Relaxed point defects in CdZnSeS (R3m)

Each is one defect in a periodic cell, named by the atoms that it adds and removes. Nearby atoms may have rearranged, and its site needn't be the most stable one. Unless it was free, the lattice is the bulk crystal's, which may come from another functional.

One S vacancy (Cd12S11Se12Zn12, charge +2), relaxed in r2SCAN:
47
Lattice="-8.0905 2.3355 -6.7628 -2.0226 -8.1743 -6.7628 -10.1131 1.1678 6.7628" pbc="T T T"
Zn -10.091 -2.787 -10.12
Se -4.185 -6.92 -7.884
Se -10.112 -3.579 -7.897
Se -14.189 -3.475 -7.875
Se -6.022 -3.475 -7.889
Se -8.081 -0.161 -7.885
Cd -16.18 -4.724 -6.778
Cd -12.209 -4.653 -6.771
Cd -8.01 -4.622 -6.774
Cd -10.174 -1.232 -6.738
Cd -14.132 -1.149 -6.746
S -16.104 -4.655 -4.255
S -8.049 -4.64 -4.259
S -18.157 -1.098 -4.259
S -12.109 -4.711 -4.244
S -4.067 -4.612 -4.221
S -10.179 -1.267 -4.221
S -14.171 -1.175 -4.229
S -6.033 -1.212 -4.223
S -12.263 2.333 -4.221
Zn -14.111 -5.817 -3.577
Zn -10.043 -5.796 -3.606
Zn -12.207 -2.429 -3.572
Zn -4.026 -2.318 -3.563
Zn -14.282 1.151 -3.572
Zn -6.097 -5.828 -3.514
Zn -8.099 -2.356 -3.512
Zn -16.16 -2.312 -3.539
Zn -10.784 0.785 -3.374
Zn -5.441 0.833 -3.36
Se -10.035 -5.795 -1.153
Se -10.06 1.199 -1.167
Se -8.082 -2.372 -1.112
Se -12.122 -2.273 -1.142
Se -4.021 -2.317 -1.127
Se -14.102 1.153 -1.143
Se -6.132 1.21 -1.135
Cd -10.158 -3.472 -0.018
Cd -14.096 -3.431 0.022
Cd -8.111 -0.07 -0.009
Cd -16.085 0.021 0.022
Cd -12.066 0.044 0.046
Cd -4.135 -0.016 0.026
S -8.112 0.047 2.519
S -12.111 0.02 2.569
Zn -10.073 -1.125 3.186
Cd -10.162 1.14 6.007

One S vacancy (Cd12S11Se12Zn12, charge -2), relaxed in r2SCAN:
47
Lattice="-8.0905 2.3355 -6.7628 -2.0226 -8.1743 -6.7628 -10.1131 1.1678 6.7628" pbc="T T T"
Cd -9.765 -5.644 -12.216
Zn -10.222 -3.573 -10.709
Se -10.097 -3.482 -8.092
Se -14.185 -3.527 -7.913
Se -6.05 -3.492 -7.899
Se -3.723 -7.173 -7.753
Se -8.072 0.361 -7.754
Cd -8.137 -4.696 -6.876
Cd -9.983 -1.146 -6.931
Cd -4.065 -4.801 -6.83
Cd -12.068 -4.567 -6.803
Cd -6.188 -1.119 -6.831
Cd -16.25 -4.661 -6.742
S -12.099 -4.684 -4.256
S -8.134 -4.69 -4.296
S -4.167 -4.587 -4.289
S -6.064 -1.307 -4.29
S -10.16 -1.23 -4.305
S -14.127 -1.143 -4.253
S -12.226 2.341 -4.31
S -16.014 -4.643 -4.211
S -18.094 -1.037 -4.211
Zn -6.158 1.121 -3.949
Zn -6.087 -5.774 -3.599
Zn -12.154 -2.392 -3.571
Zn -8.054 -2.376 -3.598
Zn -4.084 -2.35 -3.581
Zn -16.166 -2.323 -3.59
Zn -14.228 1.191 -3.574
Zn -10.095 -5.816 -3.473
Zn -14.123 -5.84 -3.415
Zn -10.682 0.855 -3.433
Se -6.041 1.174 -1.331
Se -12.139 -2.317 -1.12
Se -8.13 -2.344 -1.15
Se -4.043 -2.332 -1.122
Se -14.144 1.156 -1.123
Se -10.068 1.197 -1.14
Se -10.252 -5.919 -1.031
Cd -3.963 0.105 -0.169
Cd -10.139 -3.57 0.027
Cd -6.081 -3.506 -0.039
Cd -12.114 0.013 0.049
Cd -7.968 0.009 -0.044
S -8.087 0.055 2.504
S -12.129 0.003 2.563
Zn -10.091 -1.134 3.345

One S vacancy (Cd12S11Se12Zn12, charge -1, atomic moments summing to 0.5 μB), relaxed in r2SCAN:
47
Lattice="-8.0905 2.3355 -6.7628 -2.0226 -8.1743 -6.7628 -10.1131 1.1678 6.7628" pbc="T T T"
Cd -9.774 -5.642 -12.298
Zn -10.111 -3.501 -10.605
Se -10.097 -3.501 -8.065
Se -14.174 -3.519 -7.922
Se -6.062 -3.498 -7.903
Se -3.727 -7.169 -7.725
Se -8.075 0.361 -7.728
Cd -10.009 -1.137 -6.944
Cd -4.065 -4.781 -6.848
Cd -16.226 -4.661 -6.773
Cd -8.125 -4.688 -6.839
Cd -12.095 -4.597 -6.799
S -12.11 -4.7 -4.252
S -8.11 -4.678 -4.275
S -4.106 -4.633 -4.294
S -14.156 -1.159 -4.253
S -10.169 -1.247 -4.326
S -6.067 -1.231 -4.3
S -12.235 2.328 -4.329
S -16.048 -4.669 -4.219
S -18.134 -1.054 -4.217
Zn -6.061 1.174 -3.841
Zn -6.067 -5.806 -3.602
Zn -12.168 -2.403 -3.58
Zn -4.089 -2.354 -3.603
Zn -16.182 -2.338 -3.585
Zn -8.058 -2.346 -3.603
Zn -14.239 1.183 -3.581
Zn -10.095 -5.819 -3.474
Zn -10.699 0.832 -3.453
Zn -14.114 -5.86 -3.403
Se -6.061 1.185 -1.303
Se -8.116 -2.337 -1.159
Se -4.06 -2.337 -1.151
Se -10.078 1.191 -1.166
Se -12.142 -2.31 -1.133
Se -14.142 1.154 -1.133
Se -10.244 -5.911 -1.025
Cd -3.97 0.084 -0.18
Cd -16.288 0.042 -0.089
Cd -10.127 -3.543 -0.007
Cd -6.082 -3.507 -0.032
Cd -12.114 0.016 0.047
Cd -8.009 0.002 -0.039
S -8.106 0.049 2.509
S -12.135 0.003 2.568
Zn -10.108 -1.112 3.357

One Se vacancy (Cd12S12Se11Zn12, charge +2), relaxed in r2SCAN:
47
Lattice="-8.0905 2.3355 -6.7628 -2.0226 -8.1743 -6.7628 -10.1131 1.1678 6.7628" pbc="T T T"
S -10.091 -5.833 -10.895
Zn -10.159 -3.483 -10.288
Se -3.922 -6.937 -7.902
Se -10.14 -3.47 -7.863
Se -6.076 -3.505 -7.877
Se -14.296 -3.411 -7.911
Se -7.966 0.077 -7.901
Cd -12.231 -4.617 -6.861
Cd -8.12 -4.687 -6.811
Cd -10.028 -1.124 -6.792
Cd -4.092 -4.638 -6.688
Cd -6.063 -1.223 -6.685
Cd -14.051 -1.109 -6.688
Cd -15.891 -4.861 -6.578
Cd -8.365 2.182 -6.554
S -12.139 -4.681 -4.28
S -8.129 -4.694 -4.253
S -16.177 -4.668 -4.15
S -4.08 -4.678 -4.184
S -10.105 -1.15 -4.246
S -6.095 -1.194 -4.183
S -14.132 -1.149 -4.187
S -12.113 2.332 -4.244
Zn -10.134 -5.852 -4.123
S -18.207 -1.167 -4.147
Zn -14.136 -5.902 -3.58
Zn -6.1 -5.883 -3.6
Zn -12.092 -2.327 -3.62
Zn -8.148 -2.342 -3.598
Zn -14.13 1.208 -3.615
Zn -16.139 -2.306 -3.546
Zn -4.069 -2.347 -3.546
Zn -6.061 1.119 -3.52
Zn -10.131 1.151 -3.504
Se -12.154 -2.423 -1.162
Se -14.242 1.197 -1.156
Se -8.075 -2.511 -1.147
Se -3.986 -2.299 -1.116
Se -6.056 1.126 -1.097
Se -10.131 1.155 -1.082
Cd -8.093 -0.12 -0.102
Cd -12.202 -0.038 -0.068
Cd -3.968 0.052 -0.026
Cd -10.132 -3.162 0.185
S -12.163 -0.016 2.493
S -8.1 0.002 2.481
Zn -10.157 -1.117 3.186

One Cd vacancy (Cd11S12Se12Zn12, charge -2), loosely relaxed in r2SCAN:
47
Lattice="-8.0905 2.3355 -6.7628 -2.0226 -8.1743 -6.7628 -10.1131 1.1678 6.7628" pbc="T T T"
S -10.107 -5.839 -11.073
Zn -10.117 -3.615 -10.353
Se -14.187 -3.536 -7.886
Se -6.038 -3.484 -7.857
Se -10.109 -3.438 -7.878
Se -3.725 -7.197 -7.818
Se -8.095 0.368 -7.823
Cd -4.04 -4.852 -6.854
Cd -6.218 -1.07 -6.852
Cd -8.103 -4.676 -6.786
Cd -16.323 -4.622 -6.804
Cd -9.985 -1.038 -6.834
Cd -12.121 -4.647 -6.739
S -4.041 -4.688 -4.266
S -6.083 -1.158 -4.265
S -10.104 -1.144 -4.256
S -12.11 2.332 -4.255
S -16.187 -4.67 -4.227
S -12.125 -4.655 -4.216
S -8.082 -4.667 -4.231
S -18.207 -1.179 -4.232
S -14.156 -1.17 -4.235
Zn -6.047 -5.846 -3.585
Zn -16.209 -2.351 -3.55
Zn -12.112 -2.332 -3.557
Zn -8.091 -2.315 -3.587
Zn -4.064 -2.348 -3.59
Zn -14.145 1.182 -3.57
Zn -10.012 1.226 -3.586
Zn -6.16 1.219 -3.586
Zn -14.203 -5.838 -3.422
Zn -10.078 -5.822 -3.414
Se -4.072 -2.351 -1.134
Se -12.135 -2.325 -1.111
Se -8.134 -2.346 -1.124
Se -6.009 1.139 -1.112
Se -14.15 1.164 -1.12
Se -10.095 1.178 -1.107
Se -10.363 -5.984 -1.041
Cd -3.868 0.046 -0.069
Cd -10.14 -3.653 -0.042
Cd -6.094 -3.518 -0.014
Cd -12.138 0.002 0.023
Cd -8.064 -0.002 0.021
S -12.151 -0.012 2.541
S -8.073 -0.003 2.543
Zn -10.12 -1.221 3.337

One Cd vacancy (Cd11S12Se12Zn12, charge -1, atomic moments summing to 0.7 μB), relaxed in r2SCAN:
47
Lattice="-8.0905 2.3355 -6.7628 -2.0226 -8.1743 -6.7628 -10.1131 1.1678 6.7628" pbc="T T T"
S -10.094 -5.834 -11.064
Zn -10.124 -3.615 -10.335
Se -14.257 -3.508 -7.878
Se -6.072 -3.504 -7.854
Se -10.121 -3.387 -7.865
Cd -4.064 -4.829 -6.837
Cd -16.332 -4.694 -6.762
Cd -8.151 -4.704 -6.794
Cd -12.158 -4.623 -6.776
Cd -14.135 -1.155 -6.756
Cd -6.207 -1.103 -6.835
Cd -9.95 -1 -6.797
S -4.055 -4.691 -4.255
S -6.095 -1.168 -4.254
S -16.184 -4.677 -4.209
S -8.118 -4.687 -4.231
S -12.135 -4.645 -4.246
S -18.212 -1.174 -4.212
S -14.152 -1.166 -4.227
S -10.094 -1.137 -4.24
S -12.098 2.338 -4.241
Zn -6.067 -5.841 -3.588
Zn -12.108 -2.323 -3.565
Zn -8.098 -2.334 -3.584
Zn -4.071 -2.348 -3.616
Zn -14.134 1.184 -3.573
Zn -9.998 1.233 -3.572
Zn -6.161 1.212 -3.565
Zn -10.132 -5.855 -3.531
Zn -14.178 -5.831 -3.453
Zn -16.204 -2.349 -3.549
Se -13.772 -5.997 -1.07
Se -10.376 -5.994 -1.089
Se -8.145 -2.422 -1.112
Se -12.157 -2.319 -1.116
Se -4.022 -2.323 -1.139
Se -14.151 1.142 -1.12
Se -5.971 1.103 -1.099
Se -10.08 1.187 -1.101
Se -18.143 1.578 -1.072
Cd -10.208 -3.626 0.001
Cd -12.116 0.011 0.03
Cd -8.061 -0.045 -0.016
Cd -3.817 0.056 -0.034
S -12.15 -0.013 2.544
S -8.067 -0.015 2.516
Zn -10.109 -1.197 3.309

One interstitial S atom (Cd12S13Se12Zn12, charge -2), relaxed in r2SCAN:
49
Lattice="-8.0905 2.3355 -6.7628 -2.0226 -8.1743 -6.7628 -10.1131 1.1678 6.7628" pbc="T T T"
S -10.092 -5.703 -10.993
Zn -10.47 -3.253 -10.309
Se -10.131 -3.499 -7.887
Se -8.079 0.029 -7.909
Se -4.04 -6.843 -7.77
Se -14.289 -3.568 -7.756
Se -5.915 -3.57 -7.772
Cd -2.052 -8.153 -6.767
Cd -8.056 -4.635 -6.776
Cd -6.113 -1.203 -6.758
Cd -10.117 -1.144 -6.817
Cd -12.165 -4.681 -6.707
Cd -14.176 -1.181 -6.71
Cd -16.301 -4.735 -6.624
Cd -3.843 -4.544 -6.44
S -9.98 -1.046 -4.277
S -8.289 -4.642 -4.231
S -12.052 -4.398 -4.196
S -17.675 -1.188 -4.196
S -13.976 -1.185 -4.19
S -6.045 -1.192 -4.213
S -12.206 2.181 -4.231
S -4.736 -5.086 -4.096
S -16.171 -4.683 -4.115
Zn -10.241 -5.84 -3.565
Zn -8.065 -2.304 -3.557
Zn -10.03 1.269 -3.582
Zn -14.049 -5.558 -3.453
Zn -4.31 -2.805 -3.514
Zn -15.91 -2.373 -3.476
Zn -11.918 -2.169 -3.522
Zn -14.187 1.099 -3.537
Zn -6.097 1.198 -3.518
Zn -6.598 -6.121 -3.434
Se -10.103 1.213 -1.178
Se -10.126 -5.803 -1.099
Se -12.008 -2.277 -1.115
Se -8.059 -2.301 -1.121
Se -4.08 -2.312 -1.112
Se -14.159 1.135 -1.065
Se -6.118 1.175 -1.088
Cd -4.043 0.054 -0.007
Cd -10.043 -3.487 0.133
Cd -12.119 0.022 0.115
Cd -8.168 0.017 0.079
S -12.364 -2.241 2.408
S -11.37 0.706 2.353
S -7.976 0.024 2.579
Zn -10.236 -1.242 3.131

One interstitial S atom (Cd12S13Se12Zn12, charge -1, atomic moments summing to 0.7 μB), relaxed in r2SCAN:
49
Lattice="-8.0905 2.3355 -6.7628 -2.0226 -8.1743 -6.7628 -10.1131 1.1678 6.7628" pbc="T T T"
S -10.058 -5.755 -10.978
Zn -10.144 -2.948 -10.306
Se -10.131 -3.482 -7.916
Se -8.107 0.009 -7.885
Se -4.038 -6.925 -7.788
Se -14.242 -3.559 -7.795
Se -6.026 -3.536 -7.804
Cd -12.149 -4.714 -6.772
Cd -8.114 -4.646 -6.755
Cd -10.15 -1.166 -6.779
Cd -16.238 -4.743 -6.654
Cd -14.224 -1.207 -6.683
Cd -6.121 -1.188 -6.725
Cd -8.103 2.331 -6.718
Cd -3.987 -4.593 -6.565
S -8.171 -4.683 -4.212
S -12.017 -4.482 -4.244
S -17.968 -1.196 -4.199
S -14.116 -1.216 -4.166
S -6.174 -1.192 -4.187
S -10.066 -1.094 -4.249
S -12.138 2.193 -4.207
S -4.436 -5.003 -4.114
S -16.173 -4.705 -4.133
Zn -10.146 -5.845 -3.553
Zn -12.029 -2.242 -3.561
Zn -9.978 1.235 -3.573
Zn -6.358 -6.086 -3.472
Zn -4.46 -2.655 -3.457
Zn -16.097 -2.404 -3.49
Zn -8.164 -2.347 -3.533
Zn -14.099 1.073 -3.498
Zn -6.144 1.182 -3.519
Zn -14.05 -5.569 -3.442
Se -10.088 1.149 -1.164
Se -10.111 -5.866 -1.1
Se -12.109 -2.36 -1.147
Se -8.11 -2.337 -1.092
Se -4.132 -2.34 -1.056
Se -6.09 1.175 -1.081
Se -14.145 1.103 -1.032
Cd -10.124 -3.53 0.046
Cd -4.05 0.025 0.022
Cd -12.109 -0.056 0.081
Cd -8.116 -0.001 0.069
S -11.227 0.7 2.344
S -12.519 -1.679 2.377
S -7.891 -0.012 2.583
Zn -9.978 -1.147 3.202

One interstitial Se atom (Cd12S12Se13Zn12, charge -2), loosely relaxed in r2SCAN:
49
Lattice="-8.0905 2.3355 -6.7628 -2.0226 -8.1743 -6.7628 -10.1131 1.1678 6.7628" pbc="T T T"
S -10.097 -5.705 -10.998
Zn -10.592 -3.326 -10.302
Se -10.156 -3.521 -7.888
Se -8.07 0.037 -7.908
Se -4.054 -6.854 -7.768
Se -5.929 -3.57 -7.766
Se -14.292 -3.577 -7.746
Cd -10.126 -1.15 -6.873
Cd -2.055 -8.149 -6.767
Cd -8.072 -4.63 -6.763
Cd -6.117 -1.205 -6.755
Cd -12.178 -4.723 -6.692
Cd -14.2 -1.191 -6.695
Cd -16.303 -4.749 -6.62
Cd -3.845 -4.537 -6.461
S -9.978 -1.028 -4.322
S -8.309 -4.64 -4.222
S -12.054 -4.375 -4.195
S -13.967 -1.189 -4.182
S -6.099 -1.177 -4.213
S -17.6 -1.139 -4.214
S -12.2 2.175 -4.223
S -4.797 -5.071 -4.107
S -16.172 -4.699 -4.112
Zn -10.264 -5.823 -3.56
Zn -8.107 -2.301 -3.557
Zn -11.895 -2.146 -3.557
Zn -10.03 1.265 -3.592
Zn -14.046 -5.578 -3.451
Zn -4.424 -2.785 -3.501
Zn -15.895 -2.389 -3.467
Zn -14.147 1.07 -3.496
Zn -6.105 1.208 -3.508
Zn -6.629 -6.137 -3.418
Se -12.001 -2.287 -1.158
Se -10.109 1.188 -1.194
Se -10.123 -5.811 -1.092
Se -8.063 -2.298 -1.126
Se -4.116 -2.308 -1.102
Se -6.121 1.179 -1.081
Se -14.139 1.109 -1.027
Cd -4.056 0.052 0.009
Cd -10.047 -3.487 0.128
Cd -12.108 -0.027 0.148
Cd -8.171 0.016 0.08
S -11.198 0.77 2.305
Se -12.353 -2.194 2.411
S -7.897 0.037 2.583
Zn -10.045 -1.173 3.135

One interstitial Se atom (Cd12S12Se13Zn12, charge -1, atomic moments summing to 0.7 μB), relaxed in r2SCAN:
49
Lattice="-8.0905 2.3355 -6.7628 -2.0226 -8.1743 -6.7628 -10.1131 1.1678 6.7628" pbc="T T T"
S -10.063 -5.722 -10.992
Zn -10.16 -3.161 -10.326
Se -10.107 -3.487 -7.901
Se -8.077 0.024 -7.885
Se -4.04 -6.868 -7.77
Se -14.259 -3.568 -7.774
Se -5.995 -3.543 -7.785
Cd -12.142 -4.697 -6.776
Cd -10.136 -1.15 -6.827
Cd -2.042 -8.152 -6.749
Cd -8.089 -4.639 -6.731
Cd -14.222 -1.211 -6.675
Cd -6.109 -1.198 -6.71
Cd -16.258 -4.749 -6.635
Cd -3.93 -4.529 -6.506
S -12.027 -4.484 -4.251
S -10.067 -1.073 -4.287
S -8.198 -4.672 -4.194
S -17.96 -1.205 -4.171
S -14.115 -1.228 -4.165
S -6.212 -1.174 -4.176
S -12.157 2.181 -4.214
S -4.49 -5.062 -4.06
S -16.176 -4.716 -4.12
Zn -10.169 -5.839 -3.551
Zn -12.01 -2.238 -3.59
Zn -10.004 1.249 -3.6
Zn -16.087 -2.405 -3.478
Zn -8.196 -2.325 -3.527
Zn -14.096 1.049 -3.494
Zn -6.134 1.204 -3.501
Zn -6.421 -6.11 -3.449
Zn -14.038 -5.59 -3.435
Zn -4.576 -2.7 -3.422
Se -12.067 -2.346 -1.197
Se -10.046 1.176 -1.191
Se -10.104 -5.846 -1.098
Se -8.103 -2.334 -1.087
Se -4.142 -2.328 -1.052
Se -6.087 1.185 -1.072
Se -14.148 1.107 -1.033
Cd -12.063 -0.017 0.013
Cd -4.037 0.042 0.015
Cd -10.119 -3.512 0.07
Cd -8.104 -0.004 0.066
Se -12.583 -1.714 2.284
S -11.211 0.683 2.343
S -7.868 -0.008 2.579
Zn -9.904 -1.138 3.206

One interstitial Cd atom (Cd13S12Se12Zn12, charge +2), relaxed in r2SCAN:
49
Lattice="-8.0905 2.3355 -6.7628 -2.0226 -8.1743 -6.7628 -10.1131 1.1678 6.7628" pbc="T T T"
S -10.115 -5.839 -10.971
Zn -10.092 -3.518 -10.317
Se -4.049 -6.851 -7.852
Se -14.121 -3.487 -7.867
Se -10.088 -3.538 -7.891
Se -6.097 -3.509 -7.851
Se -7.972 -0.077 -7.857
Cd -12.121 -4.668 -6.746
Cd -8.103 -4.682 -6.692
Cd -20.113 -4.607 -6.697
Cd -16.156 -4.629 -6.75
Cd -10.107 -1.309 -6.668
Cd -4.05 -4.464 -6.633
Cd -14.351 -1.269 -6.604
Cd -5.9 -1.257 -6.636
S -12.116 -4.65 -4.226
S -8.103 -4.681 -4.188
S -4.059 -4.709 -4.162
S -16.207 -4.631 -4.224
S -18.185 -1.2 -4.226
S -10.115 -1.166 -4.18
S -6.104 -1.163 -4.165
S -12.139 2.324 -4.172
S -14.15 -1.163 -4.134
Zn -14.167 -5.662 -3.655
Zn -10.123 -5.846 -3.56
Zn -4.204 -2.43 -3.564
Zn -6.073 1.192 -3.554
Zn -6.116 -5.86 -3.536
Zn -8.128 -2.371 -3.54
Zn -16.173 -2.325 -3.53
Zn -12.126 -2.339 -3.54
Zn -14.17 1.174 -3.542
Zn -10.111 1.165 -3.548
Cd -2.016 -1.15 -1.813
Se -10.081 -5.817 -1.133
Se -12.111 -2.384 -1.104
Se -8.065 -2.304 -1.106
Se -14.19 1.219 -1.105
Se -10.065 1.195 -1.123
Se -6.074 1.2 -1.128
Se -4.148 -2.396 -1.032
Cd -12.122 0.011 -0.199
Cd -10.067 -3.497 0.015
Cd -8.078 0.018 0.016
Cd -4.153 0.074 0.105
S -12.15 -0.001 2.429
S -8.07 0.007 2.536
Zn -9.98 -1.251 3.109

S in place of one Cd atom (Cd11S13Se12Zn12, charge +2), relaxed in r2SCAN:
48
Lattice="-8.0905 2.3355 -6.7628 -2.0226 -8.1743 -6.7628 -10.1131 1.1678 6.7628" pbc="T T T"
S -10.083 -5.823 -10.871
Zn -10.139 -3.562 -10.274
Se -3.868 -7.09 -7.954
Se -8.078 0.194 -7.959
Se -14.279 -3.489 -7.866
Se -6.103 -3.528 -7.844
Se -10.057 -3.359 -7.833
Cd -12.144 -4.574 -6.854
Cd -16.202 -4.739 -6.669
Cd -8.165 -4.716 -6.725
Cd -4.053 -4.632 -6.681
Cd -14.131 -1.152 -6.731
Cd -6.04 -1.2 -6.685
Cd -10.146 -1.073 -6.635
S -12.148 -4.65 -4.293
S -16.171 -4.666 -4.161
S -8.141 -4.701 -4.196
S -4.073 -4.697 -4.176
S -18.207 -1.161 -4.161
S -14.14 -1.157 -4.205
S -6.104 -1.171 -4.183
S -12.098 2.32 -4.151
S -10.101 -1.128 -4.149
Zn -14.128 -5.859 -3.781
Zn -10.173 -5.872 -3.802
Zn -8.125 -2.36 -3.551
Zn -4.087 -2.354 -3.58
Zn -12.124 -2.319 -3.578
Zn -14.143 1.168 -3.581
Zn -6.111 -5.865 -3.55
Zn -16.148 -2.307 -3.547
Zn -10.021 1.222 -3.474
Zn -6.122 1.184 -3.514
Se -10.268 -5.929 -1.209
Se -8.139 -2.452 -1.103
Se -12.158 -2.378 -1.127
Se -4.024 -2.32 -1.132
Se -5.916 1.141 -1.074
Se -14.209 1.167 -1.129
Se -10.062 1.196 -1.043
Cd -8.012 -0.062 -0.094
Cd -12.133 0.003 -0.07
Cd -10.181 -3.487 0.096
Cd -3.975 -0.068 0.129
S -12.158 -0.012 2.484
S -8.079 -0.019 2.469
Zn -10.115 -1.129 2.978
S -10.091 1.178 6.31

S in place of one Zn atom (Cd12S13Se12Zn11, charge +1, atomic moments summing to 0.7 μB), relaxed in r2SCAN:
48
Lattice="-8.0905 2.3355 -6.7628 -2.0226 -8.1743 -6.7628 -10.1131 1.1678 6.7628" pbc="T T T"
S -10.128 -5.828 -11.007
Zn -10.121 -3.502 -10.354
Se -4.052 -6.977 -7.906
Se -10.127 -3.517 -7.921
Se -6.067 -3.482 -7.934
Se -14.202 -3.393 -7.948
Se -8.096 -0.102 -7.882
Cd -4.085 -4.654 -6.76
Cd -12.203 -4.6 -6.807
Cd -15.958 -4.771 -6.702
Cd -8.096 -4.595 -6.735
Cd -10.149 -1.229 -6.715
Cd -6.048 -1.202 -6.718
Cd -8.277 2.197 -6.75
S -18.216 -1.227 -4.36
S -12.424 -4.493 -4.337
S -7.839 -4.429 -4.281
S -16.256 -4.617 -4.228
S -3.97 -4.609 -4.248
S -14.159 -1.098 -4.236
S -10.106 -1.136 -4.201
S -6.02 -1.067 -4.208
S -12.09 2.406 -4.22
Zn -14.221 -5.752 -3.588
Zn -6.009 -5.7 -3.633
Zn -16.18 -2.289 -3.589
Zn -12.162 -2.3 -3.602
Zn -4.048 -2.296 -3.561
Zn -8.017 -2.229 -3.571
Zn -13.907 1.11 -3.476
Zn -10.114 1.17 -3.547
Zn -6.099 1.218 -3.531
S -10.082 -6.417 -3.431
Se -10.093 -6.158 -1.22
Se -12.139 -2.402 -1.163
Se -8.08 -2.29 -1.09
Se -4 -2.303 -1.12
Se -14.108 1.112 -1.073
Se -10.146 1.206 -1.096
Se -6.074 1.218 -1.072
Cd -10.102 -3.575 -0.165
Cd -6.026 -3.431 0.011
Cd -12.081 -0.108 0.026
Cd -4.052 0.019 0.01
Cd -8.119 0.063 -0.006
S -12.156 0.032 2.541
S -8.127 -0.224 2.71
Zn -10.374 -1.339 3.24

Se in place of one Cd atom (Cd11S12Se13Zn12, charge +2), relaxed in r2SCAN:
48
Lattice="-8.0905 2.3355 -6.7628 -2.0226 -8.1743 -6.7628 -10.1131 1.1678 6.7628" pbc="T T T"
S -10.093 -5.822 -10.855
Zn -10.131 -3.519 -10.282
Se -3.953 -7.05 -7.954
Se -8.085 0.099 -7.952
Se -14.247 -3.483 -7.875
Se -6.099 -3.525 -7.855
Se -10.065 -3.396 -7.846
Cd -12.144 -4.596 -6.84
Cd -16.172 -4.731 -6.688
Cd -8.148 -4.707 -6.727
Cd -4.055 -4.623 -6.693
Cd -14.128 -1.151 -6.733
Cd -6.033 -1.204 -6.695
Cd -10.162 -1.112 -6.651
S -12.143 -4.654 -4.284
S -16.172 -4.667 -4.177
S -8.129 -4.694 -4.203
S -4.068 -4.691 -4.188
S -18.201 -1.162 -4.178
S -14.145 -1.158 -4.209
S -6.093 -1.172 -4.191
S -10.111 -1.142 -4.164
S -12.112 2.319 -4.164
Zn -14.128 -5.854 -3.77
Zn -10.16 -5.866 -3.781
Zn -6.103 -5.863 -3.556
Zn -8.121 -2.354 -3.558
Zn -4.076 -2.353 -3.576
Zn -16.148 -2.311 -3.55
Zn -12.136 -2.325 -3.574
Zn -14.156 1.164 -3.578
Zn -10.066 1.193 -3.484
Zn -6.092 1.168 -3.523
Se -10.186 -5.883 -1.207
Se -12.153 -2.372 -1.127
Se -8.116 -2.426 -1.114
Se -4.023 -2.318 -1.131
Se -14.203 1.17 -1.13
Se -10.074 1.189 -1.058
Se -5.953 1.151 -1.087
Cd -12.139 0.002 -0.06
Cd -8.031 -0.049 -0.077
Cd -10.156 -3.468 0.076
Cd -4.016 -0.063 0.112
S -12.153 -0.008 2.493
S -8.086 -0.014 2.481
Zn -10.116 -1.134 2.999
Se -10.094 1.178 6.454

Se in place of one Zn atom (Cd12S12Se13Zn11, charge +1, atomic moments summing to 0.7 μB), loosely relaxed in r2SCAN:
48
Lattice="-8.0905 2.3355 -6.7628 -2.0226 -8.1743 -6.7628 -10.1131 1.1678 6.7628" pbc="T T T"
S -10.134 -5.85 -10.974
Zn -10.116 -3.533 -10.322
Se -4.04 -6.985 -7.896
Se -10.077 -3.506 -7.883
Se -6.043 -3.492 -7.921
Se -14.148 -3.446 -7.907
Se -8.07 -0.02 -7.888
Cd -16.04 -4.732 -6.758
Cd -12.128 -4.659 -6.835
Cd -4.068 -4.665 -6.742
Cd -8.053 -4.646 -6.733
Cd -10.107 -1.182 -6.747
Cd -6.069 -1.198 -6.737
Cd -14.094 -1.13 -6.747
Cd -8.203 2.265 -6.714
S -16.244 -4.636 -4.256
S -12.398 -4.569 -4.284
S -7.841 -4.52 -4.27
S -18.207 -1.236 -4.267
S -3.97 -4.655 -4.228
S -10.074 -1.168 -4.219
S -14.128 -1.143 -4.231
S -6.012 -1.105 -4.225
S -12.101 2.37 -4.224
Zn -14.307 -5.86 -3.561
Zn -5.998 -5.771 -3.602
Zn -16.155 -2.314 -3.577
Zn -7.994 -2.299 -3.597
Zn -4.043 -2.336 -3.564
Zn -12.109 -2.24 -3.558
Zn -10.125 1.151 -3.556
Zn -6.095 1.186 -3.552
Se -10.529 -6.119 -3.457
Zn -14.023 1.138 -3.542
Se -10.132 -5.885 -1.105
Se -12.144 -2.356 -1.135
Se -8.038 -2.347 -1.135
Se -3.999 -2.309 -1.126
Se -14.17 1.156 -1.125
Se -10.134 1.156 -1.112
Se -6.05 1.199 -1.111
Cd -8.08 0.007 -0.064
Cd -10.091 -3.39 -0.016
Cd -12.154 -0.025 0.01
Cd -4.043 0.013 0.011
S -8.134 -0.271 2.51
S -12.147 -0.005 2.534
Zn -10.231 -1.292 3.217

Cd in place of one S atom (Cd13S11Se12Zn12, charge +4), relaxed in r2SCAN:
48
Lattice="-8.0905 2.3355 -6.7628 -2.0226 -8.1743 -6.7628 -10.1131 1.1678 6.7628" pbc="T T T"
Zn -10.076 -2.655 -10.198
Cd -10.127 -5.861 -8.874
Se -4.202 -6.895 -7.913
Se -14.207 -3.469 -7.916
Se -10.127 -3.459 -7.913
Se -6 -3.461 -7.913
Se -8.066 -0.187 -7.913
Cd -16.204 -4.694 -6.791
Cd -12.311 -4.611 -6.706
Cd -7.935 -4.58 -6.743
Cd -14.183 -1.188 -6.712
Cd -10.161 -0.985 -6.678
S -16.068 -4.633 -4.278
S -8.057 -4.647 -4.266
S -4.069 -4.599 -4.255
S -18.124 -1.085 -4.279
S -12.095 -4.709 -4.235
S -10.176 -1.299 -4.221
S -14.17 -1.17 -4.222
S -6.015 -1.213 -4.249
S -12.275 2.342 -4.219
Zn -14.095 -5.8 -3.603
Zn -10.038 -5.794 -3.597
Zn -12.237 -2.435 -3.595
Zn -4.022 -2.321 -3.587
Zn -14.295 1.136 -3.593
Zn -6.09 -5.791 -3.544
Zn -8.061 -2.37 -3.539
Zn -16.149 -2.307 -3.549
Zn -10.917 0.699 -3.399
Zn -5.302 0.784 -3.423
Se -10.063 -5.808 -1.168
Se -12.079 -2.287 -1.171
Se -14.087 1.189 -1.168
Se -8.076 -2.398 -1.15
Se -4.089 -2.367 -1.149
Se -10.174 1.123 -1.137
Se -6.024 1.129 -1.138
Cd -10.137 -3.509 -0.028
Cd -14.07 -3.418 -0.011
Cd -16.06 0.035 -0.004
Cd -8.115 -0.189 0.06
Cd -12.319 -0.109 0.15
Cd -3.903 -0.148 0.091
S -8.103 0.056 2.53
S -12.104 0.02 2.609
Zn -10.048 -1.129 3.16
Cd -10.188 1.128 5.956
